Relaxed crystal structures

Cs2Ag3GaTe4 (Ibam), relaxed in r2SCAN+rVV10:
{"group": "Ibam", "cell": {"a": 6.514, "b": 12.889, "c": 15.268}, "sites": [["Cs", "8j", 0.7207, 0.1286, 0], ["Ga", "4a", 0, 0, 0.25], ["Ag", "4b", 0.5, 0, 0.25], ["Ag", "8g", 0, 0.2738, 0.25], ["Te", "16k", 0.2163, 0.1189, 0.1426]]}

Rb3Ag2GaS4 (P21/c), relaxed in r2SCAN+rVV10:
{"group": "P2_1/n", "cell": {"a": 10.658, "b": 8.929, "c": 12.423, "beta": 92.03}, "sites": [["Rb", "4e", 0.2908, 0.0613, 0.2742], ["Rb", "4e", 0.3122, 0.4191, 0.7301], ["Rb", "4e", 0.5335, 0.2486, 0.0517], ["Ga", "4e", 0.1706, 0.2447, 0.9903], ["Ag", "4e", 0.1065, 0.8921, 0.0645], ["Ag", "4e", 0.1107, 0.5936, 0.9349], ["S", "4e", 0.9511, 0.7599, 0.1664], ["S", "4e", 0.9473, 0.7454, 0.8593], ["S", "4e", 0.712, 0.9697, 0.9926], ["S", "4e", 0.7049, 0.5442, 0.0113]]}

Cs3Ag2GaS4 (P21/c), relaxed in r2SCAN+rVV10:
{"group": "P2_1/n", "cell": {"a": 10.963, "b": 9.025, "c": 13.168, "beta": 92.74}, "sites": [["Cs", "4e", 0.2824, 0.0629, 0.2739], ["Cs", "4e", 0.3128, 0.4091, 0.7317], ["Cs", "4e", 0.5331, 0.2475, 0.0635], ["Ga", "4e", 0.1672, 0.2425, 0.9881], ["Ag", "4e", 0.1027, 0.8908, 0.0568], ["Ag", "4e", 0.1083, 0.5884, 0.9413], ["S", "4e", 0.9547, 0.7641, 0.1589], ["S", "4e", 0.9502, 0.7434, 0.8728], ["S", "4e", 0.7199, 0.9703, 0.9928], ["S", "4e", 0.7108, 0.5491, 0.0126]]}

Cs2RbAg2GaS4 (P21/c), relaxed in r2SCAN+rVV10:
{"group": "P2_1/n", "cell": {"a": 10.809, "b": 8.827, "c": 13.185, "beta": 94.41}, "sites": [["Cs", "4e", 0.2768, 0.0567, 0.2744], ["Cs", "4e", 0.317, 0.3943, 0.7317], ["Rb", "4e", 0.5304, 0.2463, 0.0658], ["Ga", "4e", 0.1748, 0.2381, 0.9806], ["Ag", "4e", 0.1011, 0.887, 0.0529], ["Ag", "4e", 0.1088, 0.5832, 0.9446], ["S", "4e", 0.9545, 0.7688, 0.1664], ["S", "4e", 0.9464, 0.7476, 0.884], ["S", "4e", 0.7117, 0.979, 0.9929], ["S", "4e", 0.7006, 0.5489, 0.015]]}

Cs2RbAg2GaS4 (P21/c), relaxed in r2SCAN+rVV10:
{"group": "P2_1/n", "cell": {"a": 10.847, "b": 9.133, "c": 12.789, "beta": 89.67}, "sites": [["Cs", "4e", 0.2856, 0.066, 0.2756], ["Rb", "4e", 0.3087, 0.4183, 0.7262], ["Cs", "4e", 0.5338, 0.25, 0.0553], ["Ga", "4e", 0.1652, 0.243, 0.9872], ["Ag", "4e", 0.1036, 0.8952, 0.0618], ["Ag", "4e", 0.1104, 0.5895, 0.934], ["S", "4e", 0.9497, 0.7656, 0.1632], ["S", "4e", 0.9542, 0.7419, 0.8648], ["S", "4e", 0.7198, 0.9665, 0.9971], ["S", "4e", 0.7118, 0.5518, 0.0212]]}

CsRb2Ag2GaS4 (P21/c), relaxed in r2SCAN+rVV10:
{"group": "P2_1/n", "cell": {"a": 10.93, "b": 9.14, "c": 12.26, "beta": 90.88}, "sites": [["Rb", "4e", 0.2969, 0.073, 0.2764], ["Rb", "4e", 0.3106, 0.4199, 0.7265], ["Cs", "4e", 0.5354, 0.2492, 0.0361], ["Ga", "4e", 0.1625, 0.2479, 0.9965], ["Ag", "4e", 0.1042, 0.9012, 0.0713], ["Ag", "4e", 0.1057, 0.5911, 0.9286], ["S", "4e", 0.9511, 0.7622, 0.1629], ["S", "4e", 0.949, 0.7371, 0.8473], ["S", "4e", 0.7223, 0.9616, 0.9892], ["S", "4e", 0.7178, 0.5454, 0.0131]]}

Rb3Ag2GaSeS3 (P21/c), relaxed in r2SCAN+rVV10:
{"group": "P2_1/n", "cell": {"a": 10.716, "b": 9.052, "c": 12.415, "beta": 90.59}, "sites": [["Rb", "4e", 0.2983, 0.0672, 0.2728], ["Rb", "4e", 0.2948, 0.4389, 0.7314], ["Rb", "4e", 0.5363, 0.2502, 0.0376], ["Ga", "4e", 0.171, 0.2456, 0.9942], ["Ag", "4e", 0.1068, 0.8967, 0.065], ["Ag", "4e", 0.1163, 0.5977, 0.9393], ["S", "4e", 0.9494, 0.7577, 0.1601], ["Se", "4e", 0.956, 0.7494, 0.8449], ["S", "4e", 0.711, 0.9653, 0.9908], ["S", "4e", 0.7056, 0.5465, 0.0062]]}

Rb3Ag2GaSeS3 (P21/c), relaxed in r2SCAN+rVV10:
{"group": "P2_1/n", "cell": {"a": 10.647, "b": 9.035, "c": 12.566, "beta": 93.54}, "sites": [["Rb", "4e", 0.2781, 0.0342, 0.2676], ["Rb", "4e", 0.3148, 0.4177, 0.7339], ["Rb", "4e", 0.5366, 0.2476, 0.0415], ["Ga", "4e", 0.1715, 0.2436, 0.9871], ["Ag", "4e", 0.1061, 0.8852, 0.0458], ["Ag", "4e", 0.1093, 0.5896, 0.9358], ["Se", "4e", 0.9639, 0.7555, 0.1766], ["S", "4e", 0.9496, 0.754, 0.8675], ["S", "4e", 0.711, 0.9671, 0.9983], ["S", "4e", 0.7054, 0.5469, 0.0099]]}

CsRb2Ag2GaSeS3 (P21/c), relaxed in r2SCAN+rVV10:
{"group": "P2_1/n", "cell": {"a": 10.961, "b": 9.191, "c": 12.386, "beta": 91.79}, "sites": [["Rb", "4e", 0.2871, 0.0509, 0.2702], ["Rb", "4e", 0.3115, 0.4194, 0.7303], ["Cs", "4e", 0.5372, 0.2487, 0.0228], ["Ga", "4e", 0.1632, 0.2479, 0.9942], ["Ag", "4e", 0.1081, 0.8947, 0.0595], ["Ag", "4e", 0.106, 0.5941, 0.9326], ["Se", "4e", 0.9605, 0.7563, 0.1728], ["S", "4e", 0.9505, 0.7453, 0.8539], ["S", "4e", 0.7212, 0.9594, 0.9962], ["S", "4e", 0.7186, 0.5457, 0.0115]]}

CsRb2Ag2GaSeS3 (P21/c), relaxed in r2SCAN:
{"group": "P2_1/n", "cell": {"a": 11.006, "b": 9.345, "c": 12.578, "beta": 91.32}, "sites": [["Rb", "4e", 0.2893, 0.0509, 0.2737], ["Rb", "4e", 0.3119, 0.4221, 0.7269], ["Cs", "4e", 0.5381, 0.2491, 0.0265], ["Ga", "4e", 0.1625, 0.2485, 0.9947], ["Ag", "4e", 0.11, 0.9001, 0.065], ["Ag", "4e", 0.1071, 0.5919, 0.9314], ["Se", "4e", 0.96, 0.7588, 0.1697], ["S", "4e", 0.9519, 0.7409, 0.8558], ["S", "4e", 0.7219, 0.9562, 0.9931], ["S", "4e", 0.7192, 0.5482, 0.0146]]}

Rb3Ag2GaS4 (Pna21), relaxed in r2SCAN+rVV10:
{"group": "Pna2_1", "cell": {"a": 8.985, "b": 10.572, "c": 12.421}, "sites": [["Rb", "4a", 0.0758, 0.035, 0.272], ["Rb", "4a", 0.4404, 0.0649, 0.7295], ["Rb", "4a", 0.2651, 0.2861, 0.0509], ["Ga", "4a", 0.2614, 0.9206, 0.9866], ["Ag", "4a", 0.9104, 0.8655, 0.0578], ["Ag", "4a", 0.6123, 0.8544, 0.9299], ["S", "4a", 0.7566, 0.707, 0.1358], ["S", "4a", 0.7441, 0.6936, 0.8296], ["S", "4a", 0.9758, 0.4612, 0.9882], ["S", "4a", 0.5538, 0.4537, 0.0038]]}

Rb3Ag2GaS4 (P21/c), relaxed in r2SCAN+rVV10:
{"group": "P2_1/a", "cell": {"a": 12.752, "b": 10.448, "c": 9.059, "beta": 79.36}, "sites": [["Rb", "4e", 0.2583, 0.2996, 0.9997], ["Rb", "4e", 0.7163, 0.3022, 0.4698], ["Rb", "4e", 0.0593, 0.5332, 0.2445], ["Ga", "4e", 0.9781, 0.1659, 0.2426], ["Ag", "4e", 0.0589, 0.1172, 0.8753], ["Ag", "4e", 0.9302, 0.1168, 0.62], ["S", "4e", 0.1716, 0.9619, 0.7212], ["S", "4e", 0.8696, 0.9569, 0.8002], ["S", "4e", 1.0069, 0.7037, 0.9641], ["S", "4e", 0.0257, 0.7085, 0.547]]}
